Relaxed surfaces of MgVO3 (Cmcm)

Miller indices refer to the conventional cell with roughly a = 5.2 Å, b = 10.1 Å, c = 5.2 Å. A slab's termination, or an adsorbate's site, needn't be the most stable one. Unless it was free, the lattice is the bulk crystal's, which may come from another functional.

A (111) slab (12 Mg, 36 O and 12 V atoms), relaxed in r2SCAN:
60
Lattice="7.728 0 0 -2.906 10.3163 0 0 0 23.3412" pbc="T T F"
O 2.068 3.578 7.314
O 4.479 8.736 7.314
O 4.804 0.798 7.428
O -0.513 5.956 7.428
Mg 3.853 2.595 7.655
V 1.227 5.096 7.708
Mg -1.464 7.753 7.655
V 3.639 10.255 7.708
O -0.18 1.209 8.075
O 5.169 3.932 8.103
O 2.231 6.367 8.076
O -0.148 9.09 8.102
Mg 1.102 2.439 8.789
V 6.215 5.034 8.763
Mg 3.513 7.597 8.789
V 0.898 10.192 8.763
O 2.907 1.58 9.086
O 0.248 4.274 9.091
O 5.319 6.738 9.086
O 2.659 9.432 9.091
O 6.142 5.043 10.728
O 0.825 10.201 10.728
O 1.133 2.385 10.846
O 3.544 7.543 10.846
V 2.897 1.606 11.035
V 5.308 6.764 11.035
Mg 0.268 4.23 11.105
Mg 2.679 9.388 11.105
O 3.985 2.711 11.591
O -1.332 7.869 11.591
O 6.851 0.388 11.75
O 1.534 5.546 11.75
Mg 5.252 4.027 12.236
Mg -0.065 9.185 12.236
V 0.211 1.493 12.306
V 2.622 6.651 12.306
O 1.976 0.714 12.495
O 4.387 5.872 12.495
O -0.623 3.214 12.614
O 1.788 8.372 12.613
O 0.201 1.519 14.255
O 5.272 3.983 14.25
O 2.612 6.677 14.255
O -0.045 9.141 14.25
Mg 2.007 0.659 14.552
V -0.696 3.222 14.579
Mg 4.418 5.818 14.552
V 1.715 8.381 14.579
O 0.351 4.324 15.239
O 2.762 9.483 15.239
O 3.288 1.89 15.266
O 5.699 7.048 15.266
V 4.292 3.16 15.633
V -1.025 8.319 15.633
Mg 6.983 0.504 15.686
Mg 1.666 5.662 15.686
O 6.032 2.301 15.913
O 0.715 7.459 15.913
O 3.452 4.679 16.027
O -1.865 9.837 16.027

A (221) slab (20 Mg, 60 O and 20 V atoms), relaxed in r2SCAN:
100
Lattice="11.3876 0 0 -3.2724 11.4421 0 0 0 25.6282" pbc="T T F"
O 1.805 10.661 7.583
O 7.499 10.661 7.583
Mg 0.747 0.549 7.685
Mg 6.441 0.549 7.685
O 2.586 0.661 7.816
O 8.279 0.661 7.816
O 0.794 7.597 8.547
O 6.488 7.597 8.547
V 1.828 9.021 8.547
V 7.521 9.021 8.547
O -0.466 1.643 8.645
O 5.228 1.643 8.645
V 3.926 0.287 8.749
V 9.62 0.287 8.749
O -2.269 8.882 9.013
O 3.425 8.881 9.013
Mg 0.723 5.823 9.514
Mg 6.417 5.823 9.514
O 0.677 10.013 9.664
O 6.371 10.013 9.664
O -0.487 4.271 9.752
O 5.207 4.271 9.752
Mg -0.621 8.453 9.878
Mg 5.073 8.453 9.878
O 2.501 5.399 10.086
O 8.195 5.399 10.086
V -0.56 2.468 10.396
V 5.134 2.468 10.396
O 3.833 0.99 10.564
O 9.527 0.99 10.564
O -0.588 6.664 10.759
O 5.106 6.664 10.759
V 3.927 5.104 10.881
V 9.62 5.104 10.881
O 0.848 2.1 11.169
O 6.542 2.1 11.169
Mg 0.657 10.643 11.579
Mg 6.351 10.643 11.579
O 3.922 3.345 11.675
O 9.616 3.345 11.675
O -0.611 9.048 11.828
O 5.083 9.048 11.828
Mg 2.596 1.839 11.967
Mg 8.29 1.839 11.967
O 2.406 10.255 12.315
O 8.1 10.255 12.315
V -0.582 7.26 12.597
V 5.112 7.26 12.597
O 3.907 5.739 12.733
O 9.601 5.739 12.733
O 2.638 0.01 12.895
O 8.332 0.01 12.895
V -1.839 9.931 13.031
V 3.855 9.931 13.031
O 0.866 6.937 13.313
O 6.56 6.937 13.313
Mg 3.948 3.911 13.661
Mg 9.642 3.911 13.662
O -1.811 8.144 13.8
O 3.883 8.144 13.8
O 2.623 2.404 13.953
O 8.317 2.404 13.953
Mg 2.615 6.548 14.049
Mg 8.309 6.548 14.049
O 0.003 3.65 14.459
O 5.697 3.65 14.459
V 2.618 0.646 14.747
V 8.312 0.646 14.747
O -1.833 10.528 14.869
O 3.861 10.528 14.869
O 2.712 4.76 15.064
O 8.405 4.76 15.064
V 1.411 3.282 15.233
V 7.104 3.282 15.233
O 4.044 0.35 15.542
O 9.738 0.35 15.542
Mg -1.8 8.739 15.75
Mg 3.893 8.739 15.75
O 1.338 1.478 15.877
O 7.032 1.478 15.877
O 2.595 7.178 15.964
O 8.289 7.178 15.964
Mg -3.144 11.369 16.114
Mg 2.55 11.369 16.114
O -0.153 8.31 16.615
O 5.541 8.31 16.615
V 2.618 5.462 16.879
V 8.312 5.462 16.879
O 1.317 4.106 16.983
O 7.011 4.106 16.983
V 1.445 8.171 17.081
V 7.139 8.171 17.081
O 2.479 9.594 17.081
O 8.172 9.594 17.081
O 3.959 5.089 17.812
O 9.653 5.089 17.812
Mg 0.104 5.201 17.943
Mg 5.797 5.201 17.943
O 1.467 6.531 18.045
O 7.161 6.531 18.045

A (010) slab (12 Mg, 36 O and 12 V atoms), relaxed in r2SCAN:
60
Lattice="5.2252 0 0 0 10.5023 0 0 0 29.383" pbc="T T F"
O 1.306 2.626 7.31
O 1.306 7.877 7.31
V 1.306 2.626 8.9
V 1.306 7.877 8.9
Mg 3.919 0 9.069
Mg 3.919 5.251 9.069
O 2.624 1.365 9.636
O 5.213 1.365 9.636
O 2.624 3.886 9.636
O 5.213 3.886 9.636
O 2.624 6.616 9.636
O 5.213 6.616 9.636
O 2.624 9.137 9.636
O 5.213 9.137 9.636
Mg 1.306 0 10.393
V 3.919 2.625 10.351
Mg 1.306 5.251 10.393
V 3.919 7.877 10.351
O 3.919 2.625 12
O 3.919 7.877 12
O 1.306 0 12.332
O 1.306 5.251 12.332
Mg 3.919 2.626 13.938
Mg 3.919 7.877 13.938
V 1.306 0 13.98
V 1.306 5.251 13.98
O 0 1.247 14.692
O 2.613 1.247 14.692
O 0 4.004 14.691
O 2.613 4.004 14.691
O 0 6.498 14.692
O 2.613 6.498 14.692
O 0 9.255 14.691
O 2.613 9.255 14.691
V 3.919 0 15.403
Mg 1.306 2.626 15.445
V 3.919 5.251 15.403
Mg 1.306 7.877 15.445
O 3.919 0 17.051
O 3.919 5.251 17.051
O 1.306 2.626 17.383
O 1.306 7.877 17.383
Mg 3.919 0 18.99
V 1.306 2.626 19.032
Mg 3.919 5.251 18.99
V 1.306 7.877 19.032
O 0.012 1.365 19.747
O 2.601 1.365 19.747
O 0.012 3.886 19.747
O 2.601 3.886 19.747
O 0.012 6.616 19.747
O 2.601 6.616 19.747
O 0.012 9.137 19.747
O 2.601 9.137 19.747
Mg 1.306 0 20.314
Mg 1.306 5.251 20.314
V 3.919 2.625 20.483
V 3.919 7.877 20.483
O 3.919 2.625 22.073
O 3.919 7.876 22.073

A (110) slab (8 Mg, 24 O and 8 V atoms), relaxed in r2SCAN:
40
Lattice="5.2252 0 0 0 5.6938 0 0 0 32.5029" pbc="T T F"
Mg 1.306 0.846 7.807
O 1.306 2.685 7.827
O 0.026 5.249 8.29
O 2.587 5.249 8.29
V 1.306 3.983 8.897
V 3.919 5.144 9.628
O 0.006 3.871 10.335
O 2.607 3.871 10.335
O 3.919 0.858 10.491
Mg 3.919 2.624 11.265
Mg 1.306 3.948 11.92
O 0.002 2.668 12.827
O 2.611 2.668 12.827
O 1.306 5.692 12.785
V 1.306 1.443 13.581
V 3.919 2.698 14.259
O 0.001 1.479 15.018
O 2.612 1.479 15.018
O 3.919 4.146 15.043
Mg 3.919 0.187 15.908
Mg 1.306 1.524 16.59
O 2.613 0.232 17.48
O 5.224 0.232 17.48
O 1.306 3.258 17.456
V 1.306 4.707 18.239
V 3.919 0.268 18.917
O 3.919 1.714 19.712
O 2.614 4.738 19.672
O 5.223 4.738 19.672
Mg 3.919 3.457 20.578
Mg 1.306 4.78 21.233
O 1.306 0.85 22.011
O 2.618 3.533 22.162
O 5.22 3.533 22.162
V 1.306 2.26 22.872
V 3.919 3.422 23.601
O 2.638 2.157 24.21
O 5.2 2.157 24.21
Mg 3.919 0.867 24.692
O 3.919 4.722 24.67

A (131) slab (20 Mg, 60 O and 20 V atoms), relaxed in r2SCAN:
100
Lattice="9.3578 0 0 -0.5178 11.8896 0 0 0 26.7725" pbc="T T F"
O 1.457 4.506 7.323
O 5.877 10.451 7.323
O 3.81 2.774 7.844
O 6.218 5.851 7.779
O 8.23 8.718 7.844
O 1.28 11.795 7.779
Mg 5.293 4.052 8.312
Mg 0.355 9.997 8.312
V 3.066 1.07 8.371
V 7.486 7.014 8.371
V 2.371 3.929 8.496
V 6.791 9.874 8.496
Mg 0.3 0.908 8.653
Mg 4.72 6.853 8.653
O 3.806 5.184 9.039
O 8.226 11.128 9.039
O 1.718 2.178 9.107
O 6.139 8.123 9.107
O 4.1 0.477 9.516
O 8.52 6.421 9.515
O 6.444 3.26 9.663
O 1.507 9.205 9.663
O 8.729 1.535 10.293
O 1.702 4.531 10.275
O 3.792 7.48 10.293
O 6.122 10.476 10.275
V 3.114 5.71 10.798
V 7.534 11.655 10.798
V 7.28 2.645 10.95
Mg 0.937 2.762 10.883
Mg 5.357 8.707 10.883
Mg 0.141 5.63 10.958
V 2.342 8.59 10.95
Mg 4.561 11.575 10.958
O 6.637 0.898 11.488
O 8.697 3.836 11.525
O 1.7 6.842 11.488
O 3.759 9.78 11.525
O 4.015 5.062 12.017
O 8.434 11.007 12.017
O 1.977 1.977 12.316
O 6.397 7.922 12.316
O 6.588 3.205 12.682
O 1.65 9.15 12.682
O 4.3 0.182 12.791
O 8.72 6.126 12.791
Mg 5.871 1.389 13.31
V 8.032 4.373 13.261
Mg 0.933 7.334 13.31
V 3.094 10.318 13.261
V 2.879 1.292 13.511
Mg 5.04 4.276 13.463
V 7.299 7.237 13.511
Mg 0.102 10.221 13.463
O 6.612 5.484 13.981
O 1.674 11.429 13.981
O 4.323 2.461 14.091
O 8.743 8.405 14.091
O 8.934 3.688 14.456
O 3.996 9.633 14.456
O 6.897 0.604 14.756
O 1.959 6.549 14.756
O 2.214 1.83 15.248
O 6.635 7.775 15.248
O 4.274 4.768 15.285
O 8.694 10.713 15.285
Mg 1.413 0.035 15.814
V 3.631 3.021 15.823
Mg 5.833 5.98 15.814
V 8.052 8.965 15.823
Mg 0.616 2.904 15.889
Mg 5.036 8.848 15.889
V 2.859 5.901 15.974
V 7.279 11.845 15.974
O 9.209 1.135 16.497
O 2.182 4.13 16.48
O 4.271 7.079 16.497
O 6.602 10.075 16.48
O 4.467 2.405 17.109
O 8.887 8.35 17.11
O 6.811 5.189 17.257
O 1.873 11.134 17.257
O 7.105 0.482 17.733
O 9.193 3.488 17.665
O 2.167 6.427 17.733
O 4.255 9.432 17.665
Mg 1.254 4.757 18.119
Mg 5.674 10.702 18.119
V 8.54 1.737 18.277
V 3.602 7.681 18.277
V 7.845 4.596 18.401
V 2.907 10.54 18.401
Mg 5.618 1.614 18.46
Mg 0.68 7.558 18.46
O 7.101 2.892 18.928
O 2.163 8.836 18.928
O -0.244 5.76 18.994
O 4.176 11.705 18.994
O 0.096 1.159 19.449
O 4.516 7.104 19.449

A (112) slab (12 Mg, 36 O and 12 V atoms), relaxed in r2SCAN:
60
Lattice="5.6938 0 0 0.851 10.6839 0 0 0 29.3153" pbc="T T F"
O 5.064 0.909 7.418
Mg 1.533 10.233 8.085
O 2.379 0.343 8.328
O 1.61 8.247 8.412
V 3.946 0.852 8.672
V 2.673 7.111 9.253
O 4.24 7.59 9.527
O 2.676 5.21 9.585
O 5.889 10.318 9.638
Mg 5.909 8.376 10.002
Mg 3.943 3.83 10.299
O 3.983 1.794 10.437
O 5.707 4.51 10.64
O 1.543 7.073 10.765
V 1.469 5.168 11.072
V 5.129 0.42 11.37
O 0.898 1.091 11.711
O 2.679 3.859 11.834
O 5.974 9.214 11.908
Mg 2.629 1.867 12.111
Mg 1.539 7.78 12.645
O 3.893 0.481 12.849
O 1.488 5.751 12.952
O 3.259 8.592 13.001
V 4.724 9.256 13.354
V 2.704 4.456 13.694
O 2.598 2.571 14.074
O 4.173 5.098 14.077
O 5.871 7.877 14.148
Mg 5.889 5.873 14.533
Mg 3.928 1.209 14.782
O 5.644 1.983 15.239
O 1.525 4.511 15.241
O 4.797 9.889 15.168
V 1.419 2.626 15.621
V 5.945 8.51 15.961
O 1.715 9.173 16.314
O 2.635 1.331 16.363
O 5.924 6.601 16.466
Mg 3.436 9.986 16.67
Mg 1.494 5.215 17.204
O 4.694 8.552 17.407
O 1.445 3.223 17.481
O 3.225 5.991 17.605
V 4.689 6.661 17.945
V 2.654 1.914 18.243
O 2.581 0.009 18.55
O 4.111 2.572 18.675
O 5.834 5.288 18.878
Mg 5.874 3.252 19.016
Mg 4.759 9.389 19.313
O 1.448 1.871 19.73
O 4.779 7.448 19.678
O 6.428 10.176 19.789
V 2.302 10.654 20.063
V 5.871 6.23 20.643
O 3.365 9.519 20.903
O 1.744 6.738 20.987
Mg 3.441 7.533 21.23
O 4.753 6.173 21.897
